Relaxed point defects in Ca2GeO4 (Pnma)

Each is one defect in a periodic cell, named by the atoms that it adds and removes. Nearby atoms may have rearranged, and its site needn't be the most stable one. Unless it was free, the lattice is the bulk crystal's, which may come from another functional.

Ge in place of one O atom (Ca32Ge17O63, charge +4), loosely relaxed in r2SCAN:
112
Lattice="0 -6.7777 -10.4765 0 6.7777 -10.4765 11.3875 -6.7777 0" pbc="T T T"
O 1.765 -0.562 -19.613
Ge 0.953 -1.889 -18.735
Ca 5.698 -3.349 -18.333
Ge 10.417 -4.99 -18.015
O 9.794 -6.445 -17.246
O 9.639 -3.635 -17.189
O 6.814 -1.716 -17.111
O 1.055 -1.725 -16.981
O 3.809 -3.684 -16.885
O 6.226 -5.062 -16.827
O 3.922 0.204 -16.818
Ge 4.597 -5.073 -16.074
Ca 8.209 -5.074 -15.705
Ca 3.227 -1.772 -15.73
Ca 0.094 0 -15.69
Ca 0.006 -3.361 -15.645
Ca 11.278 -3.389 -15.551
Ge 6.835 -1.707 -15.351
O 7.582 -7.032 -14.615
O 10.311 -5.131 -14.55
O 7.606 -3.109 -14.564
O 5.196 -1.704 -14.615
O 4.587 -5.091 -14.317
O 10.903 -8.451 -14.213
O 1.885 -3.122 -14.246
O 1.935 -0.297 -14.24
Ge 1.155 -1.698 -13.457
Ca 8.86 -8.449 -13.088
Ca 5.715 -6.757 -13.104
Ca 2.483 -5.076 -13.095
Ca 5.682 -3.387 -13.1
Ca 5.697 0.025 -13.148
Ca 2.513 1.735 -13.137
Ca 8.8 -1.69 -12.979
Ge 10.234 -5.094 -12.793
O 0.497 1.711 -12.078
O 9.507 -6.513 -12.001
O 9.45 -3.707 -12.002
O 9.503 -10.378 -11.905
O 6.742 -8.45 -11.886
O 0.499 -5.012 -11.937
O 6.706 -1.672 -11.869
O 1.124 -1.717 -11.693
O 3.846 0.325 -11.669
O 3.854 3.114 -11.654
O 1.041 5.058 -11.685
O 3.789 -6.5 -11.601
O 6.202 -5.077 -11.605
O 6.265 1.704 -11.646
O 3.78 -3.676 -11.542
Ge 4.645 1.716 -10.881
Ge 4.59 -5.1 -10.837
Ca 0.014 0.006 -10.676
Ca 3.195 -8.538 -10.578
Ca 3.274 -1.586 -10.62
Ca 11.309 -10.061 -10.509
Ca 8.168 -5.089 -10.495
Ca 11.303 -3.43 -10.548
Ca 11.323 -0.028 -10.513
Ca 8.175 1.706 -10.422
Ge 6.769 -8.45 -10.131
Ge 6.797 -1.676 -10.115
O 7.622 -7.075 -9.36
O 5.155 -1.648 -9.363
O 10.445 -11.769 -9.277
O 7.546 -9.867 -9.348
O 5.157 -8.384 -9.32
O 10.279 -5.201 -9.339
O 7.546 -3.104 -9.327
O 7.603 -0.29 -9.321
O 4.666 -5.136 -9.063
O 2.03 -0.253 -9.105
O 4.695 1.726 -9.121
O 10.743 -1.771 -9.037
O 1.706 3.473 -9.004
O 10.949 -8.305 -8.866
Ca 2.77 -5.862 -8.058
Ca 2.679 1.746 -7.982
Ca 8.834 -8.539 -7.858
Ca 5.675 -3.34 -7.929
Ge 0.83 -0.733 -7.945
Ca 5.727 0.032 -7.865
Ca 5.943 -6.727 -7.812
Ca 8.877 -1.693 -7.805
Ge 10.168 -5.27 -7.606
Ge 1.971 -3.336 -7.545
O 0.497 0.858 -7.077
O 0.815 -4.772 -6.871
O 9.778 -3.782 -6.756
O 9.315 -6.534 -6.703
O 6.773 -1.691 -6.664
O 1.254 -1.861 -6.568
O 3.492 -3.711 -6.443
O 3.815 0.299 -6.398
O 6.114 -4.901 -6.334
Ge 4.508 -5.071 -5.602
Ca 8.135 -5.028 -5.172
Ca 3.208 -1.493 -5.092
Ca 11.061 -6.78 -5.003
Ge 6.813 -1.666 -4.907
O 7.592 -7.046 -4.123
O 7.598 -3.065 -4.126
O 5.186 -1.683 -4.145
O 10.264 -4.99 -3.982
O 4.559 -5.003 -3.871
O 1.852 -3.046 -3.794
O 1.708 -0.233 -3.773
O 10.784 -8.515 -3.658
Ge 1.061 -1.688 -2.949
Ca 5.73 -3.363 -2.636
Ge 10.255 -5.016 -2.211
O 9.484 -6.444 -1.484

Ge in place of one O atom (Ca32Ge17O63, charge -2), loosely relaxed in r2SCAN:
112
Lattice="0 -6.7777 -10.4765 0 6.7777 -10.4765 11.3875 -6.7777 0" pbc="T T T"
O 1.999 -0.468 -19.363
Ge 1.086 -1.822 -18.662
Ca 5.7 -3.36 -18.312
Ge 10.257 -5.086 -17.959
O 9.413 -6.48 -17.189
O 9.526 -3.668 -17.158
O 6.849 -1.717 -17.1
O 0.432 1.573 -17.072
O 3.81 -3.687 -16.856
O 1.075 -1.713 -16.899
O 6.228 -5.064 -16.836
O 4.123 0.117 -16.693
Ge 4.593 -5.097 -16.084
Ca 11.201 -6.849 -15.682
Ca 8.192 -5.059 -15.668
Ca 0.031 -3.422 -15.674
Ca 3.225 -1.76 -15.685
Ge 6.85 -1.665 -15.345
O 7.505 -7.04 -14.582
O 7.682 -3.053 -14.592
O 5.228 -1.731 -14.574
O 10.289 -5.083 -14.467
O 4.635 -5.08 -14.331
O 1.807 -0.234 -14.298
O 10.798 -8.522 -14.2
O 1.871 -3.047 -14.216
Ge 1.057 -1.637 -13.471
Ca 2.503 1.74 -13.166
Ca 8.824 -8.436 -13.053
Ca 5.602 -6.784 -13.07
Ca 2.521 -4.979 -13.056
Ca 5.863 -3.439 -13.134
Ca 8.929 -1.665 -13.033
Ca 5.727 -0.029 -13.044
Ge 10.275 -5.077 -12.706
O 0.47 -4.989 -12.056
O 9.365 -10.491 -12.038
O 0.531 1.759 -11.979
O 6.741 -8.457 -11.861
O 9.517 -6.487 -11.929
O 9.48 -3.666 -11.947
O 6.841 -1.686 -11.884
O 4.044 -3.558 -11.799
O 6.257 -5.123 -11.666
O 0.993 -1.575 -11.732
O 3.798 0.392 -11.671
O 1.098 5.19 -11.668
O 3.784 -6.382 -11.559
O 6.229 1.706 -11.576
O 3.851 3.184 -11.625
Ge 4.626 -4.963 -10.819
Ge 4.59 1.759 -10.845
Ca 3.205 -1.602 -10.672
Ca 11.162 -10.04 -10.544
Ca 3.231 -8.422 -10.488
Ca 11.332 -3.293 -10.516
Ca 8.143 -5.083 -10.398
Ca 0.045 0.061 -10.378
Ca 8.197 1.651 -10.432
Ca 0.251 -6.54 -10.348
Ge 6.832 -8.488 -10.101
Ge 6.82 -1.686 -10.122
O 5.171 -1.588 -9.451
O 7.578 -9.914 -9.33
O 5.211 -8.447 -9.325
O 7.69 -7.125 -9.343
O 10.299 -4.99 -9.252
Ge 2.2 -3.744 -9.265
O 7.556 -3.086 -9.321
O 7.583 -0.279 -9.32
O 10.193 -11.859 -9.235
O 5.094 -5.195 -9.141
O 4.63 1.743 -9.087
O 10.873 -8.414 -8.979
O 10.866 -1.622 -8.956
O 1.871 -0.284 -9.007
O 1.801 3.553 -9.018
Ge 1.232 -1.888 -8.281
Ca 5.335 -3.338 -7.922
Ca 5.704 0.029 -7.894
Ca 2.497 1.604 -7.92
Ca 8.973 -8.477 -7.812
Ca 5.911 -6.744 -7.819
Ca 8.837 -1.698 -7.822
Ge 10.289 -5.035 -7.497
Ca 2.458 -5.597 -7.388
O 9.478 -6.428 -6.729
O 9.561 -3.613 -6.687
O 6.661 -1.689 -6.659
O 0.533 1.72 -6.74
O 1.001 -1.637 -6.467
O 6.295 -4.963 -6.362
O 3.843 0.268 -6.395
O 3.75 -3.844 -6.188
Ge 4.744 -5.133 -5.499
Ca 3.125 -1.721 -5.341
Ca 0.002 -0.003 -5.277
Ca 8.227 -5.013 -5.197
Ca 0.025 -3.372 -5.241
Ge 6.728 -1.667 -4.901
O 7.577 -7.008 -4.093
O 7.547 -3.049 -4.114
O 5.108 -1.706 -4.122
O 10.289 -5.105 -4.049
O 1.892 -0.214 -3.759
O 10.883 -8.442 -3.714
O 4.731 -5.117 -3.742
O 1.884 -3.04 -3.724
Ge 1.126 -1.612 -2.956
Ca 5.735 -3.376 -2.61
Ge 10.233 -5.106 -2.286
O 9.547 -6.514 -1.437

Ge in place of one O atom (Ca32Ge17O63, charge +3, atomic moments summing to 0.8 μB), loosely relaxed in r2SCAN:
112
Lattice="0 -6.7777 -10.4765 0 6.7777 -10.4765 11.3875 -6.7777 0" pbc="T T T"
O 2.151 -0.387 -19.523
Ge 1.187 -1.779 -18.698
Ca 5.609 -3.388 -18.287
Ge 10.238 -5.114 -17.974
O 9.474 -6.515 -17.191
O 9.477 -3.698 -17.213
O 0.469 1.663 -17.178
O 6.882 -1.832 -17.104
O 1.16 -1.682 -16.965
O 3.754 -3.696 -16.853
O 6.179 -5.057 -16.81
Ge 4.54 -5.102 -16.07
Ca 11.329 -6.817 -15.706
Ca 8.178 -5.103 -15.667
Ca 11.302 -3.395 -15.693
Ca 3.213 -1.684 -15.747
Ge 6.89 -1.745 -15.344
O 5.221 -1.717 -14.687
O 7.522 -7.019 -14.509
O 10.306 -5.112 -14.498
O 7.636 -3.131 -14.533
O 4.564 -5.118 -14.306
O 1.884 -3.093 -14.26
O 1.855 -0.298 -14.284
O 10.844 -8.509 -14.22
Ge 1.091 -1.697 -13.473
Ca 2.461 -5.02 -13.172
Ca 5.707 -3.391 -13.204
Ca 2.486 1.639 -13.182
Ca 5.658 -6.763 -13.099
Ca 5.709 -0.043 -13.149
Ca 8.885 -8.452 -13.036
Ca 8.877 -1.681 -13.021
Ge 10.283 -5.087 -12.744
O 0.542 -5.058 -11.97
O 9.496 -3.677 -11.967
O 0.525 1.731 -11.977
O 9.5 -10.443 -11.941
O 6.611 -8.449 -11.858
O 9.515 -6.488 -11.941
O 6.739 -1.728 -11.893
O 6.231 -5.037 -11.663
O 3.805 -3.61 -11.747
O 1.06 -1.682 -11.715
O 3.855 0.204 -11.667
O 3.881 2.95 -11.73
O 0.984 5.064 -11.722
O 6.275 1.625 -11.632
O 3.86 -6.453 -11.151
Ge 4.654 1.579 -10.877
Ca 3.008 4.65 -10.8
Ge 4.732 -4.734 -10.743
Ca 8.213 -5.057 -10.481
Ca 0.002 -3.368 -10.49
Ca 11.259 -3.381 -10.479
Ca 3.165 -1.663 -10.54
Ca 0.008 0.02 -10.488
Ca 8.2 1.697 -10.434
Ge 6.695 -8.408 -10.124
Ge 6.784 -1.698 -10.137
O 7.456 -7.012 -9.352
O 5.153 -1.712 -9.363
O 7.569 -0.299 -9.354
O 10.338 -11.862 -9.253
O 7.372 -9.831 -9.339
O 4.947 -8.313 -9.335
Ge 3.954 -6.697 -9.29
O 10.271 -5.074 -9.272
O 7.543 -3.114 -9.333
O 4.631 1.705 -9.122
O 1.879 3.61 -9.077
O 10.863 -8.467 -8.99
O 1.882 -3.109 -8.994
O 10.972 -1.596 -8.952
O 1.879 -0.298 -9.019
Ge 1.099 -1.685 -8.224
Ca 8.924 -8.556 -7.86
Ca 5.707 0.036 -7.867
Ca 2.492 1.629 -7.907
Ca 5.775 -3.253 -7.772
Ca 8.898 -1.678 -7.828
Ca 2.382 -4.851 -7.652
Ca 6.217 -6.721 -7.478
Ge 10.229 -5.085 -7.514
O 9.383 -6.474 -6.76
O 0.486 1.653 -6.786
O 9.527 -3.647 -6.72
O 6.791 -1.621 -6.61
O 3.982 -6.467 -6.469
O 1.047 -1.734 -6.466
O 3.851 -3.645 -6.398
O 3.803 0.266 -6.4
O 6.298 -4.9 -6.271
Ge 4.635 -5.04 -5.596
Ca 11.343 -6.789 -5.267
Ca 3.165 -1.667 -5.256
Ca 0.043 3.375 -5.267
Ca 8.279 -4.997 -5.103
Ge 6.793 -1.651 -4.847
O 7.601 -7.06 -4.143
O 7.595 -3.044 -4.07
O 5.152 -1.704 -4.112
O 10.371 -5.067 -4.011
O 4.619 -5.11 -3.855
O 10.81 -8.458 -3.76
O 1.844 -3.106 -3.76
O 1.86 -0.279 -3.73
Ge 1.046 -1.696 -3.016
Ca 5.745 -3.442 -2.657
Ge 10.295 -5.056 -2.254
O 9.536 -6.473 -1.468
Ca 11.371 -6.749 -0.044

Ge in place of one O atom (Ca32Ge17O63, charge +1, atomic moments summing to 0.6 μB), loosely relaxed in r2SCAN:
112
Lattice="0 -6.7777 -10.4765 0 6.7777 -10.4765 11.3875 -6.7777 0" pbc="T T T"
O 1.95 -0.34 -19.462
Ge 1.118 -1.735 -18.688
Ca 5.688 -3.393 -18.337
Ge 10.248 -5.08 -17.956
O 9.49 -6.486 -17.164
O 9.48 -3.67 -17.185
O 0.479 1.692 -17.161
O 6.752 -1.692 -17.124
O 3.815 -3.686 -16.862
O 1.061 -1.691 -16.934
O 3.843 0.304 -16.92
O 6.237 -5.062 -16.822
Ge 4.603 -5.089 -16.085
Ca 3.184 -1.694 -15.778
Ca 11.348 -6.796 -15.688
Ca 11.332 -3.385 -15.681
Ca 8.187 -5.091 -15.628
Ge 6.798 -1.702 -15.362
O 7.572 -3.1 -14.569
O 5.16 -1.713 -14.617
O 7.536 -7.015 -14.469
O 10.314 -5.099 -14.478
O 4.613 -5.098 -14.325
O 1.887 -3.091 -14.27
O 1.87 -0.294 -14.254
O 10.854 -8.49 -14.181
Ge 1.11 -1.701 -13.456
Ca 2.47 -5.109 -13.353
Ca 2.516 1.672 -13.162
Ca 5.694 -3.434 -13.133
Ca 5.711 -0.033 -13.102
Ca 8.872 -8.465 -13.014
Ca 5.569 -6.778 -12.981
Ca 8.867 -1.716 -13.035
Ge 10.306 -5.102 -12.722
O 0.535 -5.116 -12.066
O 0.556 1.681 -11.981
O 9.535 -10.453 -11.938
O 6.72 -8.487 -11.87
O 9.553 -6.511 -11.923
O 9.529 -3.695 -11.942
O 6.739 -1.738 -11.855
O 3.539 -6.697 -11.75
O 1.122 -1.73 -11.696
O 3.836 3.019 -11.661
O 1.032 5.046 -11.696
O 6.31 -5.091 -11.613
O 3.849 0.229 -11.627
O 6.251 1.661 -11.605
O 3.934 -3.774 -11.484
Ge 4.624 1.635 -10.851
Ge 2.928 -5.578 -10.479
Ca 0.069 -3.442 -10.479
Ca 11.371 -3.412 -10.472
Ca 3.206 -1.684 -10.478
Ca 0.037 -0.027 -10.483
Ca 11.333 -0.027 -10.504
Ca 8.287 -5.108 -10.417
Ca 8.218 1.716 -10.435
Ge 5.187 -4.524 -10.308
Ge 6.774 -8.479 -10.116
Ge 6.838 -1.681 -10.098
O 5.135 -8.463 -9.365
O 7.551 -9.879 -9.331
O 7.544 -7.064 -9.336
O 7.662 -3.061 -9.308
O 5.207 -1.702 -9.315
O 7.592 -0.26 -9.331
O 10.342 -11.878 -9.237
O 10.359 -5.113 -9.248
O 4.637 1.686 -9.092
O 10.87 -8.507 -8.99
O 10.884 -1.686 -8.972
O 1.88 -0.296 -8.991
O 1.859 3.619 -8.993
O 1.912 -3.095 -8.94
Ge 1.095 -1.692 -8.199
Ca 5.735 0.036 -7.852
Ca 2.507 1.66 -7.884
Ca 8.889 -8.483 -7.835
Ca 5.736 -6.818 -7.847
Ca 8.926 -1.665 -7.793
Ca 2.4 -5.029 -7.725
Ca 5.864 -3.274 -7.705
Ge 10.292 -5.094 -7.491
O 9.493 -6.496 -6.726
O 9.513 -3.678 -6.726
O 0.529 1.678 -6.72
O 6.821 -1.597 -6.574
O 6.255 -5.103 -6.397
O 3.884 -3.677 -6.422
O 1.039 -1.714 -6.443
O 3.841 0.274 -6.387
Ge 4.63 -5.094 -5.621
Ca 3.176 -1.696 -5.285
Ca 11.335 -6.805 -5.24
Ca 8.21 -5.079 -5.183
Ca 11.371 -3.388 -5.24
Ge 6.794 -1.629 -4.809
O 7.566 -7.071 -4.105
O 7.567 -3.076 -4.094
O 5.145 -1.686 -4.102
O 10.295 -5.081 -4.041
O 4.655 -5.111 -3.869
O 1.866 -3.115 -3.765
O 1.832 -0.315 -3.821
O 10.833 -8.482 -3.712
Ge 1.089 -1.709 -2.98
Ca 5.71 -3.414 -2.634
Ge 10.266 -5.083 -2.282
O 9.497 -6.488 -1.483
Ca 3.169 -1.922 -0.064

Ge in place of one O atom (Ca32Ge17O63, charge -1, atomic moments summing to 0.6 μB), loosely relaxed in r2SCAN:
112
Lattice="0 -6.7777 -10.4765 0 6.7777 -10.4765 11.3875 -6.7777 0" pbc="T T T"
O 1.961 -0.445 -19.413
Ge 1.078 -1.805 -18.677
Ca 5.707 -3.366 -18.312
Ge 10.266 -5.093 -17.962
O 9.452 -6.491 -17.185
O 9.535 -3.675 -17.164
O 0.487 1.605 -17.153
O 6.835 -1.73 -17.078
O 3.816 -3.681 -16.854
O 1.095 -1.692 -16.914
O 6.228 -5.064 -16.819
O 4.106 0.119 -16.688
Ge 4.591 -5.089 -16.073
Ca 11.268 -6.822 -15.69
Ca 8.198 -5.062 -15.662
Ca 0.033 -3.407 -15.681
Ca 3.227 -1.764 -15.676
Ge 6.835 -1.689 -15.322
O 7.515 -7.053 -14.6
O 7.638 -3.084 -14.553
O 10.311 -5.074 -14.49
O 5.213 -1.725 -14.547
O 4.621 -5.067 -14.316
O 1.832 -0.247 -14.267
O 10.825 -8.5 -14.196
O 1.881 -3.061 -14.198
Ge 1.075 -1.65 -13.45
Ca 2.519 1.745 -13.167
Ca 8.831 -8.434 -13.074
Ca 5.63 -6.794 -13.108
Ca 2.512 -5.02 -13.062
Ca 5.793 -3.422 -13.085
Ca 5.751 -0.005 -13.054
Ca 8.919 -1.674 -13.032
Ge 10.285 -5.066 -12.73
O 9.368 -10.483 -12.032
O 9.524 -6.48 -11.955
O 0.471 -4.977 -12.032
O 9.491 -3.666 -11.953
O 0.538 1.758 -11.996
O 6.752 -8.452 -11.866
O 6.819 -1.687 -11.874
O 6.268 -5.144 -11.651
O 3.97 -3.633 -11.651
O 1.019 -1.608 -11.702
O 3.824 0.39 -11.674
O 1.089 5.168 -11.683
O 3.805 -6.458 -11.598
O 6.244 1.717 -11.573
O 3.854 3.173 -11.63
Ge 4.651 -5.077 -10.826
Ge 4.608 1.762 -10.844
Ca 3.221 -1.512 -10.628
Ca 11.122 -10.036 -10.535
Ca 3.224 -8.453 -10.493
Ca 11.346 -3.31 -10.52
Ca 0.183 -6.597 -10.395
Ca 8.178 -5.08 -10.411
Ca 0.014 0.08 -10.424
Ca 8.2 1.657 -10.422
Ge 6.83 -8.481 -10.106
Ge 6.814 -1.683 -10.113
O 5.168 -1.57 -9.435
O 7.59 -9.9 -9.329
O 5.21 -8.454 -9.327
O 7.67 -7.106 -9.341
O 10.302 -4.991 -9.252
O 7.512 -3.109 -9.316
O 7.598 -0.286 -9.318
O 10.233 -11.842 -9.239
Ge 2.228 -3.623 -9.184
O 4.932 -5.245 -9.105
O 4.635 1.736 -9.086
O 10.83 -8.367 -8.99
O 10.853 -1.641 -8.964
O 1.851 -0.234 -9.038
O 1.812 3.573 -9.019
Ge 1.155 -1.762 -8.268
Ca 5.369 -3.349 -7.935
Ca 5.714 0.034 -7.874
Ca 2.504 1.646 -7.907
Ca 8.943 -8.471 -7.794
Ca 5.91 -6.76 -7.808
Ca 8.838 -1.71 -7.816
Ca 2.539 -5.625 -7.47
Ge 10.292 -5.037 -7.496
O 9.481 -6.429 -6.727
O 9.562 -3.618 -6.687
O 6.671 -1.704 -6.671
O 0.536 1.719 -6.738
O 0.985 -1.621 -6.468
O 6.288 -4.972 -6.369
O 3.84 0.277 -6.389
O 3.743 -3.847 -6.218
Ge 4.735 -5.127 -5.507
Ca 11.374 -6.768 -5.256
Ca 3.136 -1.717 -5.34
Ca 8.227 -5.025 -5.199
Ca 0.029 -3.374 -5.25
Ge 6.741 -1.686 -4.915
O 7.583 -7.03 -4.093
O 7.555 -3.062 -4.118
O 5.118 -1.714 -4.14
O 10.294 -5.088 -4.041
O 4.732 -5.104 -3.754
O 1.881 -0.226 -3.764
O 10.873 -8.455 -3.724
O 1.884 -3.048 -3.744
Ge 1.117 -1.63 -2.969
Ca 5.742 -3.371 -2.611
Ge 10.238 -5.094 -2.281
O 9.55 -6.508 -1.441

Ge in place of one Ca atom (Ca31Ge17O64, charge +2), loosely relaxed in r2SCAN:
112
Lattice="0 -6.7777 -10.4765 0 6.7777 -10.4765 11.3875 -6.7777 0" pbc="T T T"
Ge 0.985 -1.549 -18.827
Ca 5.69 -3.372 -18.322
Ge 10.383 -5.192 -18.022
O 9.567 -3.758 -17.366
O 9.568 -6.554 -17.231
O 0.587 1.659 -17.216
O 6.786 -1.679 -17.112
O 0.964 -1.604 -17.085
O 3.795 -3.653 -16.868
O 3.799 0.292 -16.9
O 6.194 -5.084 -16.831
Ge 4.561 -5.067 -16.077
Ca 3.18 -1.678 -15.775
Ca 11.383 -10.162 -15.716
Ca 11.371 -6.779 -15.675
Ca 8.199 -5.096 -15.731
Ge 6.805 -1.676 -15.353
O 7.616 -7.075 -14.586
O 7.581 -3.099 -14.594
O 5.16 -1.682 -14.626
O 10.311 -5.069 -14.521
O 4.613 -5.074 -14.316
O 10.847 -8.493 -14.205
O 1.837 -3.134 -14.227
O 1.866 -0.311 -14.236
Ge 1.089 -1.711 -13.445
Ca 5.75 -6.756 -13.11
Ca 2.552 -5.081 -13.12
Ca 5.686 -3.377 -13.108
Ca 5.656 0.006 -13.105
Ca 2.497 1.702 -13.135
Ca 8.883 -8.515 -13.035
Ca 8.841 -1.762 -13.04
Ge 10.267 -5.109 -12.761
O 9.516 -6.517 -11.968
O 9.485 -3.702 -11.983
O 0.51 1.71 -11.994
O 9.597 -10.605 -11.876
O 6.764 -8.488 -11.88
O 6.75 -1.67 -11.878
O 0.604 -5.366 -11.67
O 1.038 -1.74 -11.685
O 9.826 0.086 -11.651
O 3.857 -6.491 -11.64
O 6.239 -5.057 -11.598
O 3.812 -3.674 -11.619
O 3.807 0.31 -11.619
O 6.237 1.701 -11.589
O 3.813 3.118 -11.621
O 0.859 5.363 -11.606
Ge 4.61 -5.074 -10.844
Ge 4.596 1.709 -10.838
Ca 3.212 -8.449 -10.602
Ca 11.32 -3.361 -10.563
Ge 11.379 -13.545 -10.481
Ca 11.381 -6.77 -10.479
Ca 3.183 -1.676 -10.526
Ca 8.196 -5.086 -10.434
Ca 0.058 -3.403 -10.398
Ca 8.165 1.689 -10.359
Ge 6.781 -8.47 -10.122
Ge 6.769 -1.686 -10.117
O 10.525 -12.136 -9.352
O 5.141 -8.459 -9.372
O 5.14 -1.703 -9.364
O 7.562 -9.88 -9.339
O 7.571 -7.072 -9.342
O 1.55 -6.857 -9.306
O 10.339 -5.022 -9.272
O 7.565 -3.087 -9.342
O 10.777 -1.393 -9.292
O 7.522 -0.269 -9.321
O 4.628 -5.091 -9.084
O 4.613 1.727 -9.08
O 1.779 3.838 -9.082
O 10.868 -8.474 -8.967
O 1.89 -3.061 -8.977
O 1.862 -0.247 -8.994
Ge 1.11 -1.653 -8.199
Ca 5.723 -6.765 -7.856
Ca 2.536 -5.003 -7.922
Ca 5.688 -3.383 -7.852
Ca 5.628 -0.004 -7.851
Ca 2.492 1.753 -7.926
Ca 8.88 -8.466 -7.827
Ca 8.823 -1.684 -7.839
Ge 10.288 -5.055 -7.513
O 0.531 1.727 -6.752
O 9.511 -6.455 -6.724
O 9.541 -3.631 -6.732
O 6.762 -1.687 -6.644
O 3.795 -3.662 -6.367
O 1.064 -1.693 -6.439
O 3.761 0.313 -6.375
O 6.217 -5.078 -6.334
Ge 4.571 -5.085 -5.608
Ca 0.003 0.015 -5.282
Ca 11.385 -10.16 -5.242
Ca 8.198 -5.084 -5.185
Ca 3.177 -1.666 -5.23
Ge 6.814 -1.695 -4.883
O 7.578 -7.054 -4.061
O 7.58 -3.109 -4.093
O 5.181 -1.676 -4.129
O 10.41 -5.164 -3.869
O 4.59 -5.083 -3.849
O 10.79 -8.426 -3.745
O 1.808 -0.212 -3.728
O 1.81 -3.006 -3.599
Ge 0.994 -1.573 -2.936
Ca 5.683 -3.387 -2.639
Ge 10.393 -5.219 -2.128

Ge in place of one Ca atom (Ca31Ge17O64, charge +1, atomic moments summing to 0.9 μB), relaxed in r2SCAN:
112
Lattice="0 -6.7777 -10.4765 0 6.7777 -10.4765 11.3875 -6.7777 0" pbc="T T T"
O 1.694 -0.165 -19.64
Ge 1.035 -1.608 -18.763
Ca 5.693 -3.38 -18.327
Ge 10.334 -5.139 -17.992
O 9.537 -3.714 -17.274
O 9.536 -6.519 -17.2
O 0.559 1.681 -17.212
O 6.77 -1.681 -17.112
O 1.012 -1.644 -17.011
O 3.807 -3.66 -16.865
O 3.806 0.289 -16.886
O 6.209 -5.084 -16.831
Ge 4.575 -5.072 -16.079
Ca 3.173 -1.685 -15.771
Ca 11.382 -10.159 -15.717
Ca 11.376 -6.773 -15.69
Ca 8.2 -5.084 -15.699
Ge 6.798 -1.678 -15.352
O 7.592 -7.068 -14.579
O 7.57 -3.095 -14.582
O 5.156 -1.682 -14.618
O 10.315 -5.071 -14.506
O 4.624 -5.076 -14.32
O 10.848 -8.48 -14.206
O 1.851 -3.121 -14.232
O 1.868 -0.298 -14.233
Ge 1.093 -1.704 -13.45
Ca 5.728 -6.763 -13.103
Ca 2.534 -5.088 -13.134
Ca 5.686 -3.377 -13.105
Ca 5.667 0.007 -13.102
Ca 2.499 1.702 -13.137
Ca 8.882 -8.499 -13.039
Ca 8.86 -1.727 -13.044
Ge 10.275 -5.093 -12.748
O 9.515 -6.503 -11.961
O 9.49 -3.688 -11.971
O 0.518 1.715 -11.985
O 9.562 -10.532 -11.917
O 6.76 -8.48 -11.88
O 6.747 -1.676 -11.877
O 0.572 -5.244 -11.83
O 1.048 -1.718 -11.691
O 0.956 5.241 -11.658
O 3.846 -6.491 -11.636
O 6.232 -5.062 -11.596
O 3.814 -3.673 -11.623
O 3.813 0.305 -11.618
O 6.231 1.703 -11.591
O 3.813 3.118 -11.622
Ge 4.601 -5.076 -10.843
Ge 4.593 1.71 -10.839
Ca 3.187 -8.449 -10.565
Ge 11.382 -13.547 -10.48
Ca 11.382 -6.77 -10.479
Ca 11.336 -3.352 -10.525
Ca 3.18 -1.682 -10.527
Ca 8.197 -5.082 -10.433
Ca 0.042 -3.41 -10.435
Ca 8.191 1.686 -10.395
Ge 6.785 -8.473 -10.121
Ge 6.777 -1.687 -10.117
O 5.147 -8.466 -9.369
O 5.145 -1.7 -9.365
O 10.422 -12.005 -9.302
O 7.564 -9.881 -9.338
O 7.566 -7.068 -9.34
O 10.33 -5.043 -9.268
O 7.563 -3.09 -9.338
O 7.531 -0.272 -9.325
O 4.629 -5.086 -9.084
O 10.805 -1.517 -9.132
O 4.617 1.718 -9.08
O 10.858 -8.478 -8.975
O 1.887 -3.075 -8.989
O 1.862 -0.26 -8.999
O 1.815 3.769 -9.043
Ge 1.102 -1.67 -8.213
Ca 5.709 -6.768 -7.859
Ca 2.516 -5.036 -7.917
Ca 5.689 -3.385 -7.855
Ca 5.649 0.001 -7.857
Ca 2.495 1.735 -7.92
Ca 8.878 -8.466 -7.821
Ca 8.842 -1.675 -7.826
Ge 10.286 -5.06 -7.509
O 0.53 1.718 -6.751
O 9.509 -6.465 -6.726
O 9.527 -3.643 -6.728
O 6.753 -1.686 -6.641
O 1.061 -1.691 -6.454
O 3.806 -3.668 -6.378
O 3.785 0.304 -6.381
O 6.22 -5.08 -6.343
Ge 4.578 -5.085 -5.608
Ca 3.177 -1.679 -5.26
Ca 0.001 0.01 -5.268
Ca 11.382 -10.159 -5.242
Ca 8.203 -5.079 -5.19
Ge 6.802 -1.691 -4.881
O 7.571 -7.053 -4.075
O 7.57 -3.103 -4.095
O 5.168 -1.679 -4.129
O 10.364 -5.119 -3.95
O 4.605 -5.081 -3.849
O 1.841 -0.245 -3.759
O 10.818 -8.444 -3.747
O 1.84 -3.051 -3.686
Ge 1.043 -1.626 -2.968
Ca 5.683 -3.383 -2.633
Ge 10.342 -5.155 -2.198
O 9.683 -6.598 -1.32
